Relaxed structures: P-3m1 CaCd2As2(0001) on F-43m AgI(111)A

4 cells of CaCd2As2(0001) on 4 of AgI(111)A, with [2-1-10] along [10-1]; the film is strained by +4.7% and +4.7% in the plane and −3.1% along its normal. The learned potential PET-MAD placed the film on the substrate, for up to three pairs of terminations. DFT then relaxed up to 6 Å on each side of the interface, with the rest of the substrate held and the rest of the film rigid, and the same atoms of each slab alone.

The interface (24 Ag, 32 As, 16 Ca, 32 Cd and 24 I atoms), relaxed in r2SCAN+rVV10:
128
Lattice="9.2098 0 0 4.6049 7.9759 0 0 0 60.48" pbc="T T F"
I 11.383 3.892 6.569
I 13.709 7.862 6.828
I 6.787 3.89 6.862
I 9.047 7.866 6.865
Ag 2.144 1.376 7.725
Ag 4.365 5.138 7.695
Ag 9.189 5.138 7.718
Ag 6.771 1.188 7.751
Ag 6.775 6.548 8.386
I 2.302 1.329 10.588
I 6.907 1.329 10.588
I 4.605 5.317 10.588
I 9.21 5.317 10.588
Ag 4.605 2.659 11.529
Ag 9.21 2.659 11.529
Ag 6.907 6.647 11.529
Ag 11.512 6.647 11.529
I 4.605 2.659 14.348
I 9.21 2.659 14.348
I 6.907 6.647 14.348
I 11.512 6.647 14.348
Ag 0 0 15.288
Ag 4.605 0 15.288
Ag 2.302 3.988 15.288
Ag 6.907 3.988 15.288
I 0 0 18.108
I 4.605 0 18.108
I 2.302 3.988 18.108
I 6.907 3.988 18.108
Ag 2.302 1.329 19.048
Ag 6.907 1.329 19.048
Ag 4.605 5.317 19.048
Ag 9.21 5.317 19.048
I 2.409 1.198 21.866
I 7.017 1.245 21.868
I 9.367 5.205 21.867
I 4.748 5.253 21.865
Ag 4.738 2.554 22.772
Ag 9.382 2.514 22.862
Ag 7.145 6.477 22.908
Ag 11.7 6.533 22.861
I 6.079 7.094 25.447
I 3.841 3.068 25.453
I 8.436 3.058 25.494
I 10.773 7.089 25.496
Ag 3.736 0.407 26.741
Ag 6.075 4.482 26.747
Ag 10.602 4.491 26.772
Cd 8.828 2.765 28.486
Cd 6.474 6.883 28.533
Cd 11.22 6.909 28.485
Cd 4.222 2.866 28.636
As 4.24 0.186 29.282
As 8.837 0.201 29.317
As 6.551 4.186 29.285
As 11.133 4.19 29.293
Ca 1.888 1.511 30.949
Ca 6.571 1.515 30.946
Ca 8.846 5.519 30.921
Ca 4.232 5.571 30.948
As 4.226 2.874 32.565
As 8.83 2.879 32.578
As 6.537 6.856 32.583
As 11.129 6.86 32.578
Cd 4.221 0.213 33.443
Cd 8.826 0.213 33.443
Cd 6.523 4.201 33.443
Cd 11.128 4.201 33.443
Cd 4.221 2.872 35.358
Cd 8.826 2.872 35.358
Cd 6.524 6.86 35.358
Cd 11.129 6.86 35.358
As 4.221 0.213 36.23
As 8.826 0.213 36.23
As 6.523 4.201 36.23
As 11.128 4.201 36.23
Ca 1.92 1.543 37.868
Ca 6.525 1.543 37.868
Ca 4.223 5.531 37.868
Ca 8.827 5.531 37.868
As 4.221 2.871 39.506
As 8.826 2.871 39.506
As 6.524 6.859 39.506
As 11.129 6.859 39.506
Cd 4.221 0.213 40.376
Cd 8.826 0.213 40.376
Cd 6.523 4.201 40.376
Cd 11.128 4.201 40.376
Cd 4.221 2.872 42.29
Cd 8.826 2.872 42.29
Cd 6.524 6.86 42.29
Cd 11.129 6.86 42.29
As 4.221 0.213 43.163
As 8.826 0.213 43.163
As 6.523 4.201 43.163
As 11.128 4.201 43.163
Ca 1.92 1.543 44.8
Ca 6.525 1.543 44.8
Ca 4.223 5.531 44.8
Ca 8.827 5.531 44.8
As 4.221 2.871 46.438
As 8.826 2.871 46.438
As 6.524 6.859 46.438
As 11.129 6.859 46.438
Cd 4.221 0.213 47.308
Cd 8.826 0.213 47.308
Cd 6.523 4.201 47.308
Cd 11.128 4.201 47.308
Cd 4.221 2.872 49.223
Cd 8.826 2.872 49.223
Cd 6.524 6.86 49.223
Cd 11.129 6.86 49.223
As 4.219 0.213 50.073
As 8.824 0.213 50.073
As 6.521 4.202 50.073
As 11.126 4.202 50.073
Ca 1.923 1.537 51.696
Ca 6.528 1.537 51.696
Ca 4.226 5.525 51.696
Ca 8.831 5.525 51.696
As 4.215 2.871 53.444
As 8.82 2.871 53.444
As 6.518 6.859 53.444
As 11.122 6.859 53.444
Cd 4.219 0.211 53.933
Cd 8.824 0.211 53.933
Cd 6.522 4.199 53.933
Cd 11.127 4.199 53.933

The strained slab of P-3m1 CaCd2As2(0001) alone (32 As, 16 Ca and 32 Cd atoms), relaxed in r2SCAN+rVV10:
80
Lattice="9.2098 0 0 4.6049 7.9759 0 0 0 38.4" pbc="T T F"
Cd 4.221 2.877 6.597
Cd 8.829 2.871 6.596
Cd 6.531 6.865 6.596
Cd 11.131 6.863 6.596
As 4.223 0.218 7.082
As 8.828 0.213 7.081
As 6.526 4.204 7.078
As 11.126 4.204 7.081
Ca 1.926 1.541 8.834
Ca 6.525 1.541 8.834
Ca 4.23 5.535 8.833
Ca 8.836 5.525 8.833
As 4.227 2.871 10.46
As 8.832 2.87 10.46
As 6.53 6.858 10.46
As 11.134 6.859 10.46
Cd 4.229 0.212 11.315
Cd 8.834 0.212 11.315
Cd 6.532 4.2 11.315
Cd 11.137 4.2 11.315
Cd 4.23 2.872 13.229
Cd 8.835 2.872 13.229
Cd 6.532 6.859 13.229
Cd 11.137 6.859 13.229
As 4.229 0.213 14.101
As 8.834 0.213 14.101
As 6.532 4.201 14.101
As 11.137 4.201 14.101
Ca 1.928 1.542 15.739
Ca 6.533 1.542 15.739
Ca 4.231 5.53 15.739
Ca 8.836 5.53 15.739
As 4.23 2.871 17.377
As 8.835 2.871 17.377
As 6.532 6.859 17.377
As 11.137 6.859 17.377
Cd 4.229 0.212 18.247
Cd 8.834 0.212 18.247
Cd 6.532 4.2 18.247
Cd 11.137 4.2 18.247
Cd 4.23 2.872 20.162
Cd 8.835 2.872 20.162
Cd 6.532 6.859 20.162
Cd 11.137 6.859 20.162
As 4.229 0.213 21.034
As 8.834 0.213 21.034
As 6.532 4.201 21.034
As 11.137 4.201 21.034
Ca 1.928 1.542 22.672
Ca 6.533 1.542 22.672
Ca 4.231 5.53 22.672
Ca 8.836 5.53 22.672
As 4.23 2.871 24.31
As 8.835 2.871 24.31
As 6.532 6.859 24.31
As 11.137 6.859 24.31
Cd 4.229 0.212 25.18
Cd 8.834 0.212 25.18
Cd 6.532 4.2 25.18
Cd 11.137 4.2 25.18
Cd 4.23 2.872 27.095
Cd 8.835 2.872 27.095
Cd 6.532 6.859 27.095
Cd 11.137 6.859 27.095
As 4.227 0.213 27.945
As 8.832 0.213 27.945
As 6.53 4.201 27.945
As 11.134 4.201 27.945
Ca 1.932 1.536 29.568
Ca 6.536 1.536 29.568
Ca 4.234 5.524 29.568
Ca 8.839 5.524 29.568
As 4.223 2.871 31.315
As 8.828 2.871 31.315
As 6.526 6.858 31.315
As 11.131 6.858 31.315
Cd 4.228 0.211 31.804
Cd 8.832 0.211 31.804
Cd 6.53 4.199 31.804
Cd 11.135 4.199 31.804

The interface (24 Ag, 32 As, 16 Ca, 32 Cd and 24 I atoms), relaxed in r2SCAN+rVV10:
128
Lattice="9.2098 0 0 4.6049 7.9759 0 0 0 64" pbc="T T F"
I 7.023 4.058 6.712
I 11.397 4.057 6.701
I 9.209 7.851 6.704
Ag 3.115 1.804 7.982
Ag 6.092 1.802 7.988
Ag 4.603 4.389 7.974
Ag 9.213 5.324 7.996
I 2.295 1.325 10.643
I 6.914 1.326 10.645
I 4.605 5.326 10.642
I 9.209 5.318 10.768
Ag 4.605 2.659 11.627
Ag 9.21 2.659 11.627
Ag 6.907 6.647 11.627
Ag 11.512 6.647 11.627
I 4.605 2.659 14.447
I 9.21 2.659 14.447
I 6.907 6.647 14.447
I 11.512 6.647 14.447
Ag 0 0 15.386
Ag 4.605 0 15.386
Ag 2.302 3.988 15.386
Ag 6.907 3.988 15.386
I 0 0 18.206
I 4.605 0 18.206
I 2.302 3.988 18.206
I 6.907 3.988 18.206
Ag 2.302 1.329 19.146
Ag 6.907 1.329 19.146
Ag 4.605 5.317 19.146
Ag 9.21 5.317 19.146
I 2.302 1.329 21.966
I 6.907 1.329 21.966
I 4.605 5.317 21.966
I 9.21 5.317 21.966
Ag 4.562 2.589 23.119
Ag 9.154 2.563 23.064
Ag 6.839 6.642 23.087
Ag 11.411 6.637 23.103
Ag 7.692 4.409 24.781
Ag 3.137 4.482 24.785
Ag 5.357 0.428 24.966
I 10.072 3.138 25.639
I 12.359 7.146 25.716
I 5.425 3.13 25.838
I 7.605 7.114 25.787
Ag 0.945 0.462 27.088
I 8.602 1.328 29.069
Cd 9.467 0.999 31.865
Cd 4.864 1.017 32.095
Cd 7.153 4.982 32.099
Cd 11.774 4.988 32.076
As 2.543 2.327 32.578
As 4.856 6.323 32.585
As 9.462 6.32 32.556
As 7.147 2.339 32.668
Ca 9.472 3.63 34.288
Ca 4.858 3.67 34.318
Ca 7.132 7.673 34.285
Ca 11.804 7.668 34.291
As 11.771 4.999 35.949
As 4.865 1.006 35.95
As 9.473 1.009 35.96
As 7.172 5.001 35.952
Cd 2.561 2.337 36.799
Cd 7.166 2.337 36.799
Cd 4.863 6.325 36.799
Cd 9.468 6.325 36.799
Cd 4.863 1.009 38.714
Cd 9.468 1.009 38.714
Cd 7.166 4.997 38.714
Cd 11.771 4.997 38.714
As 2.561 2.338 39.586
As 7.165 2.338 39.586
As 4.863 6.326 39.586
As 9.468 6.326 39.586
Ca 4.865 3.668 41.224
Ca 9.469 3.668 41.224
Ca 7.167 7.656 41.224
Ca 11.772 7.656 41.224
As 4.864 1.008 42.862
As 9.468 1.008 42.862
As 7.166 4.996 42.862
As 11.771 4.996 42.862
Cd 2.561 2.337 43.732
Cd 7.166 2.337 43.732
Cd 4.863 6.325 43.732
Cd 9.468 6.325 43.732
Cd 4.863 1.009 45.647
Cd 9.468 1.009 45.647
Cd 7.166 4.997 45.647
Cd 11.771 4.997 45.647
As 2.561 2.338 46.519
As 7.165 2.338 46.519
As 4.863 6.326 46.519
As 9.468 6.326 46.519
Ca 4.865 3.668 48.157
Ca 9.469 3.668 48.157
Ca 7.167 7.656 48.157
Ca 11.772 7.656 48.157
As 4.864 1.008 49.794
As 9.468 1.008 49.794
As 7.166 4.996 49.794
As 11.771 4.996 49.794
Cd 2.561 2.337 50.665
Cd 7.166 2.337 50.665
Cd 4.863 6.325 50.665
Cd 9.468 6.325 50.665
Cd 4.863 1.009 52.579
Cd 9.468 1.009 52.579
Cd 7.166 4.997 52.579
Cd 11.771 4.997 52.579
As 2.558 2.338 53.43
As 7.163 2.338 53.43
As 4.861 6.326 53.43
As 9.466 6.326 53.43
Ca 4.868 3.662 55.052
Ca 9.473 3.662 55.052
Ca 7.17 7.65 55.052
Ca 11.775 7.65 55.052
As 4.857 1.008 56.8
As 9.462 1.008 56.8
As 7.16 4.996 56.8
As 11.765 4.996 56.8
Cd 2.559 2.336 57.289
Cd 7.164 2.336 57.289
Cd 4.861 6.324 57.289
Cd 9.466 6.324 57.289
